Relaxed point defects in Cu3POSe3 (Cm)

Each is one defect in a periodic cell, named by the atoms that it adds and removes. Nearby atoms may have rearranged, and its site needn't be the most stable one. Unless it was free, the lattice is the bulk crystal's, which may come from another functional.

Si in place of one Se atom (Cu18O6P6Se17Si), relaxed in r2SCAN:
48
Lattice="4.1967 7.4517 4.9457 8.1219 3.7258 -4.9139 -8.3029 3.7258 -4.9564" pbc="T T T"
Cu 2.893 9.082 -7.195
Cu 2.826 5.712 -7.126
Cu -1.318 5.462 -6.967
Se -3.44 5.425 -5.858
Se 0.846 9.263 -5.938
Se 4.801 5.621 -5.783
Se 0.756 5.688 -5.799
Cu 3.963 7.823 -5.14
Cu -0.082 3.902 -4.472
P 0.632 7.531 -4.489
P -3.756 3.621 -4.443
P 4.618 3.758 -4.397
P 4.283 10.884 -4.279
O -5.075 3.582 -3.653
O 7.539 7.366 -3.558
O -0.584 7.528 -3.564
O 3.384 3.717 -3.491
Se 2.592 7.49 -3.316
Se 6.435 11.119 -3.306
Se 6.578 3.761 -3.243
O 3.244 11.284 -3.198
Si -1.889 3.671 -3.122
Cu -0.656 5.624 -2.732
Cu 2.905 2.084 -2.172
Cu 7.063 5.891 -2.159
Cu -1.291 1.674 -2.1
Cu 2.953 5.377 -2.133
Cu -1.368 9.065 -2.081
Cu 2.814 9.542 -2.091
Se -2.892 5.285 -1.748
Cu 6.858 9.451 -1.71
Se 0.831 1.907 -0.984
Se 4.971 5.796 -0.958
Se 0.715 9.374 -0.966
Se 0.897 5.482 -0.936
Se 9.043 9.459 -0.894
Se -3.381 9.011 -0.833
Se 4.751 9.384 -0.685
Cu 8.079 7.472 -0.152
Cu 4.124 3.784 -0.143
Cu -0.132 7.395 -0.095
P 0.621 3.669 0.448
P 4.679 7.491 0.581
O 3.46 7.433 1.504
Se 2.592 3.751 1.627
Se 6.659 7.406 1.683
Cu 3.02 5.807 2.835
Cu 4.083 7.364 4.757

Si in place of one Se atom (Cu18O6P6Se17Si, charge -1, atomic moments summing to 0.7 μB), loosely relaxed in r2SCAN:
48
Lattice="4.1967 7.4517 4.9457 8.1219 3.7258 -4.9139 -8.3029 3.7258 -4.9564" pbc="T T T"
Cu 2.832 5.768 -7.155
Cu 2.892 9.043 -7.207
Cu -1.294 5.502 -6.931
Se 4.839 5.459 -5.87
Se 0.846 9.255 -5.942
Se -3.419 5.447 -5.849
Se 0.797 5.712 -5.817
Cu 3.93 7.565 -5.263
Cu -0.15 3.963 -4.529
P 0.65 7.531 -4.484
P -3.707 3.644 -4.435
P 4.591 3.73 -4.371
P 4.269 10.921 -4.283
O -5.062 3.597 -3.704
O 7.54 7.371 -3.575
O -0.558 7.531 -3.55
O 3.37 3.691 -3.442
Se 2.626 7.502 -3.35
Se 6.434 11.153 -3.307
Se 6.567 3.78 -3.224
O 3.248 11.329 -3.182
Si -1.882 3.658 -3.087
Cu -0.704 5.617 -2.75
Cu -1.245 1.656 -2.177
Cu 7.07 5.911 -2.162
Cu 2.919 2.061 -2.13
Cu 2.929 5.4 -2.119
Cu 2.841 9.552 -2.123
Cu -1.343 9.108 -2.01
Se -2.92 5.278 -1.678
Cu 6.844 9.519 -1.687
Se 0.831 1.907 -0.969
Se 4.968 5.805 -0.96
Se 0.755 9.387 -0.961
Se 0.864 5.499 -0.948
Se 9.024 9.406 -0.85
Se -3.396 9.053 -0.838
Se 4.742 9.408 -0.67
Cu 8.049 7.423 -0.157
Cu 4.114 3.795 -0.139
Cu -0.118 7.421 -0.08
P 0.626 3.679 0.436
P 4.676 7.496 0.579
O 3.453 7.407 1.493
Se 2.579 3.741 1.627
Se 6.655 7.408 1.691
Cu 2.98 5.795 2.853
Cu 4.087 7.382 4.809

Si in place of one Se atom (Cu18O6P6Se17Si, charge -2), loosely relaxed in r2SCAN:
48
Lattice="4.1967 7.4517 4.9457 8.1219 3.7258 -4.9139 -8.3029 3.7258 -4.9564" pbc="T T T"
Cu 2.748 5.734 -7.148
Cu -1.263 5.482 -6.973
Cu 2.62 9.539 -6.714
Se 0.461 9.09 -6.094
Se 4.782 5.43 -5.902
Se -3.385 5.503 -5.826
Se 0.767 5.814 -5.796
Se 4.74 9.343 -5.806
Cu -0.274 3.951 -4.976
Cu 4.497 7.354 -4.613
P -3.636 3.632 -4.499
P 4.633 3.62 -4.522
P 4.639 11.117 -4.359
P 0.439 7.613 -4.262
O -4.876 3.477 -3.653
O 3.371 3.551 -3.667
O -1.005 7.468 -3.663
O 7.471 7.47 -3.666
O 3.472 11.136 -3.384
Se 6.518 3.76 -3.27
Se 6.644 11.05 -3.307
Se -1.766 3.737 -3.235
Se 3.278 7.226 -2.662
Cu 2.8 4.908 -2.204
Cu -1.376 5.988 -2.22
Cu 6.729 6.087 -2.192
Cu -1.197 8.974 -2.163
Cu -1.233 1.607 -2.117
Cu 2.941 2.02 -2.138
Cu 6.885 8.945 -2.058
Cu 3.195 9.53 -1.811
Si 4.741 5.959 -1.23
Se 0.722 5.431 -1.145
Se 0.913 9.392 -1.056
Se 0.844 1.911 -0.96
Se 9.054 9.323 -0.965
Se -3.263 9.147 -0.92
Se 5.139 9.475 -0.473
Cu 4 3.927 -0.369
Cu -0.1 7.441 -0.277
Cu 7.919 7.366 -0.284
P 0.6 3.734 0.38
P 4.666 7.465 0.521
Se 2.574 3.818 1.543
O 3.461 7.51 1.494
Se 6.65 7.349 1.684
Cu 3.035 5.88 2.799
Cu 4.095 7.403 4.828

Si in place of one Se atom (Cu18O6P6Se17Si, charge +2), loosely relaxed in r2SCAN:
48
Lattice="4.1967 7.4517 4.9457 8.1219 3.7258 -4.9139 -8.3029 3.7258 -4.9564" pbc="T T T"
Cu -1.235 5.496 -7.141
Cu 2.684 6.083 -7.105
Cu 2.718 9.066 -6.961
Se -3.349 5.379 -6.014
Se 4.659 5.554 -5.852
Se 0.559 9.185 -5.887
Se 0.714 5.698 -5.838
Cu 7.935 3.778 -4.984
Cu 3.855 7.557 -4.988
Cu 0.381 11.202 -4.73
P -3.546 3.736 -4.442
P 4.54 3.802 -4.426
P 0.441 7.458 -4.418
P 4.642 11.274 -4.424
O 3.27 3.718 -3.568
O -4.775 3.795 -3.542
O -0.783 7.475 -3.503
O 3.406 11.272 -3.51
O 7.456 7.485 -3.406
Se -1.595 3.852 -3.288
Se 6.575 11.371 -3.263
Se 6.465 3.901 -3.187
Se 2.379 7.477 -3.207
Cu 2.554 5.192 -2.323
Cu 7.074 9.247 -2.306
Cu 2.808 2.114 -2.223
Cu 2.923 9.669 -2.224
Cu -1.271 5.96 -2.122
Cu -1.096 9.058 -2.083
Cu -1.323 2.151 -1.691
Cu 6.414 5.824 -1.674
Se 5.031 9.208 -1.089
Se 0.83 1.989 -0.853
Se 0.717 5.51 -0.867
Se -3.327 5.766 -0.91
Se -3.207 9.338 -0.9
Se 0.952 9.417 -0.873
Se 8.98 9.483 -0.89
Si 4.25 5.339 -0.844
Cu 3.659 3.305 -0.196
P 5.539 7.275 -0.136
Cu -0.096 7.519 -0.129
Cu 4.12 11.116 -0.077
O 4.173 6.538 0.362
P 0.542 3.754 0.592
Se 2.519 3.737 1.732
Se 6.831 7.435 1.687
Cu 2.987 5.597 3.138

Si in place of one Se atom (Cu18O6P6Se17Si, charge +1, atomic moments summing to 0.8 μB), loosely relaxed in r2SCAN:
48
Lattice="4.1967 7.4517 4.9457 8.1219 3.7258 -4.9139 -8.3029 3.7258 -4.9564" pbc="T T T"
Cu -1.228 5.456 -7.106
Cu 2.914 5.814 -7.098
Cu 2.778 9.114 -7.018
Se 4.969 5.472 -5.966
Se 0.817 5.792 -5.922
Se 0.646 9.236 -5.889
Se -3.279 5.592 -5.832
Cu -0.219 3.901 -5.132
Cu 3.997 7.379 -5.043
Cu 8.048 3.746 -4.921
P 4.602 3.763 -4.497
P -3.582 3.794 -4.436
P 0.528 7.504 -4.443
P 4.623 11.168 -4.362
O 3.341 3.847 -3.661
O -4.806 3.773 -3.528
O -0.683 7.478 -3.515
O 7.463 7.464 -3.46
O 3.404 11.193 -3.444
Se -1.632 3.81 -3.285
Se 2.518 7.48 -3.252
Se 6.49 3.843 -3.21
Se 6.589 11.133 -3.213
Cu 2.793 5.236 -2.236
Cu -1.234 5.919 -2.119
Cu 6.898 8.976 -2.08
Cu -1.214 9.079 -2.121
Cu 6.658 6.033 -1.97
Cu 2.954 9.572 -2.027
Cu 2.907 1.917 -1.915
Si 4.659 5.733 -0.967
Se 0.782 2.024 -0.861
Se 0.774 5.542 -0.905
Se -3.305 5.705 -0.908
Se 0.819 9.508 -0.948
Se -3.246 9.235 -0.845
Se 4.938 9.318 -0.784
Se 8.938 9.359 -0.819
Cu 3.692 3.743 -0.463
Cu 7.804 7.38 -0.163
Cu -0.089 7.553 -0.114
O 4.029 6.615 0.324
P 0.571 3.772 0.553
P 4.414 7.998 1.014
Se 2.57 3.719 1.625
Se 6.535 7.5 1.754
Cu 3.151 9.023 2.522
Cu 2.935 5.438 3.198
